Relaxed structures from a DFT study of these cases:
- (1-ethyl-1,4-cyclohexadiene)(ethylbenzene)ruthenium adsorbed on a full inhibitor layer of (dimethylamino)trimethylsilane (bound by SiMe3(NMe2) + H* → SiC3H9* + C2H7N; 2.8 per nm²), less one molecule per cell, on amorphous SiO2 with 4.1 OH per nm²
- the reaction O-H* + Ru(PhEt)(Et-chd) → O-Ru(PhEt)(Et-chd·H)* (Ru(PhEt)(Et-chd) = (1-ethyl-1,4-cyclohexadiene)(ethylbenzene)ruthenium) at a full inhibitor layer of (dimethylamino)trimethylsilane (bound by SiMe3(NMe2) + H* → SiC3H9* + C2H7N; 2.8 per nm²), less one molecule per cell, on amorphous SiO2 with 4.1 OH per nm²
- the reaction Ru(PhEt)(Et-chd) → Ru(PhEt)* + Et-chd (Ru(PhEt)(Et-chd) = (1-ethyl-1,4-cyclohexadiene)(ethylbenzene)ruthenium) at a full inhibitor layer of (dimethylamino)trimethylsilane (bound by SiMe3(NMe2) + H* → SiC3H9* + C2H7N; 2.8 per nm²) on amorphous SiO2 with 4.1 OH per nm²
- the reaction Ru(PhEt)(Et-chd) → Ru(PhEt)* + Et-chd (Ru(PhEt)(Et-chd) = (1-ethyl-1,4-cyclohexadiene)(ethylbenzene)ruthenium) at a full inhibitor layer of (dimethylamino)trimethylsilane (bound by SiMe3(NMe2) + H* → SiC3H9* + C2H7N; 2.8 per nm²), less one molecule per cell, on amorphous SiO2 with 4.1 OH per nm²
- the reaction O-H* + Ru(PhEt)(Et-chd) → O-Ru(PhEt)(Et-chd·H)* (Ru(PhEt)(Et-chd) = (1-ethyl-1,4-cyclohexadiene)(ethylbenzene)ruthenium) at a full inhibitor layer of (dimethylamino)trimethylsilane (bound by SiMe3(NMe2) + H* → SiC3H9* + C2H7N; 2.8 per nm²) on amorphous SiO2 with 4.1 OH per nm²
- (1-ethyl-1,4-cyclohexadiene)(ethylbenzene)ruthenium adsorbed on a full inhibitor layer of (dimethylamino)trimethylsilane (bound by SiMe3(NMe2) + H* → SiC3H9* + C2H7N; 2.8 per nm²) on amorphous SiO2 with 4.1 OH per nm²

They can include metastable forms and reference structures, such as a clean host or a free molecule. Learned potentials proposed many of the starting structures, and made any amorphous part.

A slab (C17H46O60RuSi32), relaxed in r2SCAN+rVV10 with the first 34 atoms held:
156
Lattice="12.0481 0 0 -0.1842 12.0409 0 0 0 30" pbc="T T F"
H 6.495 8.504 6
H 1.397 2.37 6.221
H 5.891 4.253 6.189
H 11.44 11.547 6.235
O 0.269 11.591 6.618
O 0.771 2.226 6.933
O 8.161 3.645 7.092
H 10.633 4.226 7.212
Si 6.606 3.958 7.436
Si 6.571 8.685 7.449
Si 0.771 0.764 7.654
O 7.192 10.182 7.744
H 2.94 4.14 7.884
Si 9.444 3.98 8.027
O 5.941 2.668 8.148
O 7.549 7.546 8.092
O 5.076 8.57 8.086
O 2.237 0.405 8.21
O 6.488 5.182 8.481
O 9.145 0.083 8.704
O 11.695 0.874 8.784
O 9.067 5.368 8.81
O 3.884 10.753 8.875
O 9.703 2.679 8.951
Si 7.654 6.183 8.968
Si 7.948 10.878 9.001
Si 3.326 0.06 9.346
Si 10.2 1.178 9.301
Si 4.285 9.267 9.312
O 8.806 9.659 9.647
O 2.968 8.441 9.835
O 6.863 11.426 10.101
O 5.329 9.28 10.562
O 2.308 11.819 10.685
Si 3.015 4.301 9.329
O 3.036 5.896 9.46
O 4.471 1.161 9.66
Si 5.358 2.514 9.657
O 4.378 3.741 9.991
O 1.801 3.61 10.152
O 7.28 6.45 10.514
Si 2.86 7.022 10.574
O 6.543 2.632 10.761
O 10.338 1.088 10.905
Si 9.216 9.475 11.211
O 1.414 6.785 11.27
O 10.697 9.997 11.515
O 11.74 3.267 11.552
O 4.137 7.042 11.588
O 9.051 3.18 11.724
Si 1.307 3.321 11.67
O 9.003 7.955 11.696
Si 7.117 11.468 11.718
Si 10.455 2.361 11.914
Si 7.658 7.086 11.936
Si 4.964 8.415 11.923
Si 7.614 2.456 11.958
Si 1.989 0.291 12.131
O 7.898 0.872 12.078
O 8.209 10.365 12.091
O 1.969 1.927 12.209
O 0.304 11.826 12.362
O 6.408 7.982 12.525
O 1.708 4.584 12.642
Si 1.181 6.131 12.742
Si 11.384 10.633 12.839
O 5.916 11.191 12.773
O 3.982 9.257 12.887
O 7.955 5.968 13.057
O 11.715 6.139 13.327
O 2.727 11.615 13.259
O 10.686 1.87 13.42
O 7.118 2.876 13.441
O 0.196 9.389 13.424
O 1.94 7.209 13.707
O 10.312 11.308 13.865
Si 3.342 10.287 13.966
H 4.365 3.509 14.411
Si 1.136 8.477 14.381
Si 5.931 11.31 14.417
Si 10.265 0.758 14.528
H 5.38 4.949 14.532
Si 8.298 6.244 14.624
O 9.686 7.087 14.696
O 6.131 0.839 14.773
Si 7.303 1.94 14.771
H 0.518 2.909 14.755
Si 11.206 6.57 14.831
H 6.662 7.736 14.803
O 8.713 1.154 14.872
O 2.274 9.495 14.905
O 4.511 10.76 14.954
C 4.707 4.295 15.092
O 7.099 10.493 15.153
O 7.085 7.048 15.329
H 3.832 4.887 15.369
O 8.634 4.896 15.446
O 0.117 7.749 15.419
H 1.885 2.111 15.58
C 1.031 2.781 15.708
H 7.974 4.219 15.717
O 11.154 0.851 15.839
O 11.237 5.278 15.825
H 1.501 3.769 15.936
H 10.343 4.873 15.855
O 7.027 2.92 16.035
H 9.886 10.204 16.443
H 9.21 8.576 16.543
H 4.466 1.334 16.632
Si 5.547 3.558 16.585
H 9.552 2.826 16.825
Si 7.441 10.302 16.794
Si 11.898 1.932 16.944
C 9.14 9.584 16.948
H 6.057 8.248 17.115
C 4.512 2.192 17.305
H 8.407 0.564 17.357
H 3.489 2.55 17.447
H 3.142 4.992 17.4
H 6.572 5.655 17.414
H 6.652 0.438 17.54
H 5.141 9.72 17.473
C 10.347 2.84 17.572
Ru 0.422 4.228 17.58
C 6.118 9.239 17.562
H 1.477 0.233 17.686
C 7.411 11.948 17.671
H 2.456 7.384 17.839
H 10.427 3.891 17.925
C 6.06 4.802 17.863
C 2.26 5.166 18.004
H 9.407 9.548 18.008
C 0.59 0.693 18.13
C 1.846 6.561 18.2
H 4.885 1.854 18.274
H 11.74 11.93 18.327
H 10.005 2.284 18.45
H 5.2 5.183 18.418
H 0.585 8.853 18.48
H 6.738 4.332 18.58
H 11.066 8.068 18.554
H 6.327 9.11 18.627
H 7.531 11.76 18.743
C 0.654 6.756 18.8
C 1.937 4.163 19.005
C 0.014 8.087 19.013
H 0.885 1.143 19.079
H 2.564 3.31 19.23
C -0.049 5.524 19.211
C 0.691 4.367 19.648
H 10.98 5.63 19.577
H 0.285 3.648 20.351
C -0.125 8.468 20.488
H 11.415 9.428 20.597
H 11.348 7.719 21.037
H 0.855 8.545 20.961
